Relaxed structures: Fm-3m ErSb(100) on Pnma MoO3(100)

4 cells of ErSb(100) on 5 of MoO3(100), with [01-1] along [02-1]; the film is strained by +0.8% and −4.7% in the plane and +0.5% along its normal. The learned potential PET-MAD placed the film on the substrate, for up to three pairs of terminations. DFT then relaxed up to 6 Å on each side of the interface, with the rest of the substrate held and the rest of the film rigid, and the same atoms of each slab alone.

The interface (16 Er, 30 Mo, 90 O and 16 Sb atoms), relaxed in r2SCAN+rVV10:
152
Lattice="-7.3737 3.9015 0 -3.6869 -7.8029 0 0 0 46.08" pbc="T T F"
O -10.141 -3.789 7.121
O -6.455 -3.789 7.121
O -2.768 -3.789 7.121
O -6.455 0.112 7.121
O -2.768 0.112 7.121
Mo -10.141 -3.619 8.778
Mo -6.454 -3.619 8.778
Mo -2.768 -3.619 8.778
Mo -6.454 0.282 8.778
Mo -2.768 0.282 8.778
O -6.456 -5.787 8.994
O -2.769 -5.787 8.994
O -6.456 -1.886 8.994
O -2.769 -1.886 8.994
O -6.456 2.015 8.994
O -8.299 -3.917 9.319
O -4.612 -3.917 9.319
O -8.299 -0.015 9.319
O -4.612 -0.015 9.319
O -0.925 -0.015 9.319
O -10.143 -3.9 11.156
O -6.456 -3.9 11.156
O -2.77 -3.9 11.156
O -6.456 0.001 11.156
O -2.77 0.001 11.156
O -4.614 -5.923 11.455
O -8.301 -2.022 11.455
O -4.614 -2.022 11.455
O -8.3 1.88 11.455
O -4.614 1.88 11.455
Mo -8.297 -4.194 11.683
Mo -4.61 -4.194 11.683
Mo -8.297 -0.292 11.683
Mo -4.61 -0.292 11.683
Mo -0.923 -0.292 11.683
O -8.296 -4.035 13.348
O -4.609 -4.035 13.348
O -8.296 -0.134 13.348
O -4.609 -0.134 13.348
O -0.922 -0.134 13.348
O -6.452 -5.986 13.943
O -10.139 -2.085 13.943
O -6.452 -2.085 13.943
O -2.765 -2.085 13.943
O -6.452 1.817 13.943
Mo -6.452 -6.152 15.609
Mo -10.139 -2.25 15.609
Mo -6.452 -2.25 15.609
Mo -2.765 -2.25 15.609
Mo -6.452 1.651 15.609
O -10.139 -3.984 15.831
O -6.452 -3.984 15.831
O -2.765 -3.984 15.831
O -6.452 -0.082 15.831
O -2.765 -0.082 15.831
O -4.609 -5.853 16.139
O -8.296 -1.951 16.139
O -4.609 -1.951 16.139
O -0.922 -1.951 16.139
O -4.609 1.95 16.139
O -6.452 -5.852 17.96
O -2.765 -5.852 17.96
O -6.452 -1.95 17.96
O -2.765 -1.95 17.96
O -6.452 1.951 17.96
O -8.296 -3.819 18.268
O -4.609 -3.819 18.268
O -8.296 0.082 18.268
O -4.609 0.082 18.268
O -0.922 0.082 18.268
Mo -4.609 -5.553 18.49
Mo -8.296 -1.651 18.49
Mo -4.609 -1.651 18.49
Mo -0.922 -1.651 18.49
Mo -4.609 2.25 18.49
O -4.609 -5.718 20.156
O -8.296 -1.817 20.156
O -4.609 -1.817 20.156
O -0.922 -1.817 20.156
O -4.609 2.085 20.156
O -10.139 -3.767 20.751
O -6.452 -3.767 20.751
O -2.765 -3.767 20.751
O -6.452 0.134 20.751
O -2.765 0.134 20.751
Mo -10.135 -3.605 22.416
Mo -6.465 -3.619 22.412
Mo -2.753 -3.59 22.407
Mo -6.458 0.309 22.407
Mo -2.759 0.286 22.413
O -6.449 -5.76 22.637
O -2.758 -5.758 22.61
O -6.446 -1.872 22.621
O -2.758 -1.834 22.623
O -6.451 2.059 22.617
O -8.292 0.05 22.943
O -8.289 -3.854 23.016
O -4.605 -3.854 23.026
O -4.607 0.057 23.016
O -0.926 0.067 23.046
O -2.675 -3.913 24.618
O -6.539 -0.012 24.636
O -10.125 -3.897 24.766
O -6.455 -3.929 24.87
O -2.77 0.005 24.885
O -4.595 -1.96 25
O -4.645 1.869 25.136
O -4.581 -5.798 25.154
Mo -4.546 -4.003 25.187
Mo -4.675 -0.161 25.209
Mo -8.293 -4.124 25.326
O -8.278 -2 25.323
O -0.924 -1.902 25.29
Mo -8.299 -0.197 25.267
Mo -0.911 -0.111 25.301
O -4.005 -3.732 26.852
O -5.211 -0.236 26.893
O -8.394 0.028 27.035
O -0.834 0.203 27.034
O -8.314 -4.202 27.075
Er -2.615 -3.152 28.495
Er -6.365 -0.843 28.677
Er -4.507 -6.884 29.077
Er -8.189 -4.909 29.128
Sb -5.452 -3.837 29.387
Sb -9.101 -1.989 29.422
Sb -3.547 -0.124 29.375
Sb -7.288 1.931 29.426
Sb -2.651 -2.989 32.325
Sb -6.345 -1.042 32.319
Sb -4.501 -6.891 32.39
Sb -8.18 -4.94 32.396
Er -5.415 -3.961 32.373
Er -9.112 -2.011 32.387
Er -3.578 -0.073 32.363
Er -7.259 1.882 32.386
Sb -5.419 -3.977 35.404
Sb -9.106 -2.026 35.404
Sb -3.575 -0.076 35.404
Sb -7.262 1.875 35.404
Er -4.496 -6.905 35.504
Er -8.183 -4.955 35.504
Er -2.652 -3.004 35.504
Er -6.339 -1.053 35.504
Er -5.419 -3.979 38.408
Er -9.106 -2.028 38.408
Er -3.576 -0.078 38.408
Er -7.263 1.873 38.408
Sb -4.497 -6.905 38.718
Sb -8.184 -4.954 38.718
Sb -2.654 -3.003 38.718
Sb -6.341 -1.053 38.718

The strained slab of Fm-3m ErSb(100) alone (16 Er and 16 Sb atoms), relaxed in r2SCAN+rVV10:
32
Lattice="-7.3737 3.9015 0 -3.6869 -7.8029 0 0 0 23.04" pbc="T T F"
Sb -5.402 -3.981 6.776
Sb -9.089 -2.03 6.776
Sb -3.559 -0.08 6.776
Sb -7.246 1.871 6.776
Er -4.48 -6.907 7.054
Er -8.167 -4.957 7.054
Er -2.637 -3.006 7.054
Er -6.324 -1.055 7.054
Er -5.401 -3.982 9.931
Er -9.088 -2.031 9.931
Er -3.558 -0.08 9.931
Er -7.245 1.87 9.931
Sb -4.479 -6.908 10.047
Sb -8.166 -4.957 10.047
Sb -2.636 -3.006 10.047
Sb -6.323 -1.056 10.047
Sb -5.401 -3.983 13.021
Sb -9.088 -2.032 13.021
Sb -3.558 -0.081 13.021
Sb -7.245 1.869 13.021
Er -4.478 -6.911 13.121
Er -8.165 -4.96 13.121
Er -2.635 -3.01 13.121
Er -6.321 -1.059 13.121
Er -5.402 -3.985 16.025
Er -9.088 -2.034 16.025
Er -3.558 -0.083 16.025
Er -7.245 1.867 16.025
Sb -4.48 -6.91 16.335
Sb -8.167 -4.96 16.335
Sb -2.636 -3.009 16.335
Sb -6.323 -1.058 16.335
